Relaxed surfaces of TiSnSe3 (Pnma)

Miller indices refer to the conventional cell with roughly a = 9.6 Å, b = 3.7 Å, c = 14.4 Å. A slab's termination, or an adsorbate's site, needn't be the most stable one. Unless it was free, the lattice is the bulk crystal's, which may come from another functional.

A (001) slab (12 Se, 4 Sn and 4 Ti atoms), relaxed in r2SCAN+rVV10:
20
Lattice="3.7129 0 0 0 9.3819 0 0 0 27.873" pbc="T T F"
Se 2.785 6.919 7.328
Sn 0.928 5.171 8.225
Se 0.928 0.193 8.839
Ti 2.785 7.974 9.626
Se 2.785 3.025 10.266
Se 0.928 6.428 10.594
Ti 0.928 1.426 11.058
Se 2.785 9.223 11.882
Sn 2.785 4.192 12.819
Se 0.928 2.36 13.467
Se 0.928 7.051 14.406
Sn 2.785 8.883 15.054
Se 2.785 4.532 15.991
Ti 0.928 6.117 16.815
Se 0.928 1.737 17.279
Se 2.785 7.716 17.607
Ti 2.785 3.283 18.247
Se 0.928 4.884 19.034
Sn 0.928 0.48 19.648
Se 2.785 2.228 20.545

A (103) slab (36 Se, 12 Sn and 12 Ti atoms), relaxed in r2SCAN+rVV10 with the first 34 atoms held:
60
Lattice="3.7129 0 0 0 31.488 0 0 0 31.097" pbc="T T F"
Se 2.785 7.614 11.741
Se 2.785 2.774 12.545
Ti 0.928 0.995 12.601
Se 2.785 30.68 12.624
Se 0.928 15.2 12.756
Se 2.785 18.367 12.846
Se 2.785 12.231 13
Se 0.928 27.643 13.891
Se 0.928 21.507 14.044
Se 2.785 24.674 14.134
Se 0.928 5.612 14.346
Ti 2.785 7.39 14.29
Se 0.928 9.194 14.267
Se 0.928 0.772 15.149
Sn 2.785 2.719 15.334
Sn 2.785 28.955 15.341
Ti 2.785 22.526 15.503
Ti 0.928 25.734 15.594
Sn 0.928 14.053 15.763
Sn 0.928 19.305 15.756
Se 2.785 16 15.948
Se 2.785 7.577 16.83
Ti 0.928 9.381 16.807
Se 2.785 11.16 16.751
Se 0.928 23.586 16.963
Se 2.785 26.753 17.053
Se 2.785 20.617 17.206
Se 0.928 4.541 18.097
Se 2.785 1.572 18.341
Se 0.928 29.893 18.251
Ti 2.785 15.776 18.496
Se 0.928 17.58 18.473
Se 0.928 13.998 18.552
Se 0.928 9.158 19.356
Sn 0.928 28.836 7.521
Se 2.785 30.752 7.505
Se 0.928 19.301 9.701
Se 0.928 13.144 9.823
Se 2.785 16.295 9.892
Se 0.928 0.875 10.062
Ti 2.785 30.576 10.084
Se 0.928 28.764 10.197
Sn 2.785 20.515 11.242
Ti 2.785 14.183 11.266
Ti 0.928 17.353 11.332
Sn 0.928 10.993 11.545
Sn 0.928 5.651 11.655
Sn 2.785 11.121 19.442
Sn 2.785 5.779 19.552
Ti 0.928 2.588 19.831
Ti 2.785 30.907 19.765
Sn 0.928 27.745 19.855
Se 2.785 19.496 20.9
Se 2.785 15.896 21.035
Ti 0.928 17.684 21.013
Se 0.928 0.477 21.205
Se 2.785 3.628 21.274
Se 2.785 28.959 21.396
Se 0.928 17.508 23.592
Sn 2.785 19.424 23.576

A (101) slab (24 Se, 8 Sn and 8 Ti atoms), relaxed in r2SCAN+rVV10:
40
Lattice="3.7129 0 0 0 16.9512 0 0 0 32.144" pbc="T T F"
Sn 0.928 16.425 7.492
Se 2.785 1.164 8.405
Se 0.928 6.927 9.567
Se 0.928 15.054 9.793
Sn 0.928 4.208 10.048
Ti 2.785 16.681 10.581
Se 2.785 9.655 11.157
Ti 2.785 7.156 11.325
Se 0.928 1.314 11.417
Se 2.785 4.595 11.917
Se 0.928 12.344 12.483
Se 2.785 15.612 12.864
Ti 0.928 9.844 12.953
Se 0.928 7.3 13.127
Ti 0.928 0.245 13.739
Sn 2.785 12.702 14.396
Se 2.785 1.812 14.565
Se 2.785 9.971 14.743
Sn 0.928 4.833 15.179
Se 0.928 15.727 15.823
Se 2.785 6.416 16.321
Sn 2.785 0.36 16.965
Se 0.928 12.173 17.401
Se 0.928 3.381 17.579
Sn 0.928 9.442 17.748
Ti 2.785 4.947 18.405
Se 2.785 14.844 19.017
Ti 2.785 12.299 19.191
Se 0.928 6.532 19.28
Se 2.785 9.8 19.661
Se 0.928 0.597 20.227
Se 2.785 3.879 20.727
Ti 0.928 14.988 20.819
Se 0.928 12.488 20.987
Ti 0.928 5.463 21.563
Sn 2.785 0.985 22.096
Se 2.785 7.09 22.351
Se 2.785 15.217 22.577
Se 0.928 4.029 23.739
Sn 2.785 5.718 24.652

A (102) slab (24 Se, 8 Sn and 8 Ti atoms), relaxed in r2SCAN+rVV10 with the first 20 atoms held:
40
Lattice="3.7129 0 0 0 23.4819 0 0 0 29.5252" pbc="T T F"
Se 0.928 13.179 12.635
Se 2.785 22.457 12.881
Sn 0.928 5.537 12.991
Ti 0.928 0.754 13.181
Se 2.785 16.278 13.291
Se 2.785 2.514 13.445
Se 2.785 7.42 13.521
Se 0.928 19.242 13.583
Sn 0.928 10.705 13.925
Ti 2.785 13.919 14.253
Ti 0.928 17.059 14.917
Sn 2.785 20.274 15.245
Se 0.928 0.077 15.648
Se 2.785 11.736 15.587
Se 0.928 4.983 15.725
Se 0.928 14.701 15.879
Ti 2.785 6.743 15.989
Sn 2.785 1.96 16.179
Se 0.928 8.522 16.289
Se 2.785 17.8 16.535
Sn 0.928 21.552 7.53
Se 2.785 23.442 7.855
Se 0.928 21.006 10.15
Ti 2.785 22.809 10.361
Se 0.928 1.092 10.661
Se 0.928 20.718 18.296
Se 2.785 6.461 18.515
Ti 0.928 8.239 18.808
Se 2.785 0.234 18.959
Se 2.785 10.037 19.011
Se 0.928 3.194 19.175
Sn 0.928 18.28 19.413
Ti 2.785 21.366 19.994
Ti 0.928 0.982 20.59
Sn 2.785 4.177 20.814
Se 2.785 19.139 21.187
Se 0.928 7.59 21.319
Sn 2.785 9.489 21.631
Se 0.928 22.157 21.601
Se 2.785 1.79 22.18

A (100) slab (24 Se, 8 Sn and 8 Ti atoms), relaxed in r2SCAN+rVV10:
40
Lattice="3.7129 0 0 0 14.1182 0 0 0 37.2131" pbc="T T F"
Sn 0.928 2.252 7.416
Se 0.928 13.934 8.533
Se 2.785 3.112 9.126
Ti 2.785 0.676 10.129
Se 2.785 12.602 11.349
Se 0.928 1.521 11.691
Sn 0.928 4.702 12.119
Ti 0.928 13.406 12.969
Se 0.928 7.242 13.236
Se 2.785 3.988 13.898
Se 0.928 11.065 13.928
Se 2.785 0.173 14.524
Ti 2.785 6.419 14.798
Sn 2.785 11.798 15.734
Se 2.785 8.578 16.114
Se 0.928 5.563 16.404
Sn 0.928 2.354 16.744
Ti 0.928 7.729 17.715
Se 0.928 13.95 17.935
Se 2.785 3.059 18.56
Se 0.928 10.118 18.653
Se 2.785 6.891 19.278
Ti 2.785 0.67 19.498
Sn 2.785 9.413 20.469
Se 2.785 12.622 20.809
Se 0.928 1.519 21.1
Sn 0.928 4.739 21.479
Ti 0.928 13.479 22.415
Se 0.928 7.232 22.689
Se 2.785 4.005 23.285
Se 0.928 11.047 23.315
Se 2.785 0.183 23.977
Ti 2.785 6.347 24.244
Sn 2.785 11.761 25.094
Se 2.785 8.58 25.522
Se 0.928 5.543 25.864
Ti 0.928 7.735 27.085
Se 0.928 10.171 28.087
Se 2.785 6.875 28.68
Sn 2.785 9.311 29.797
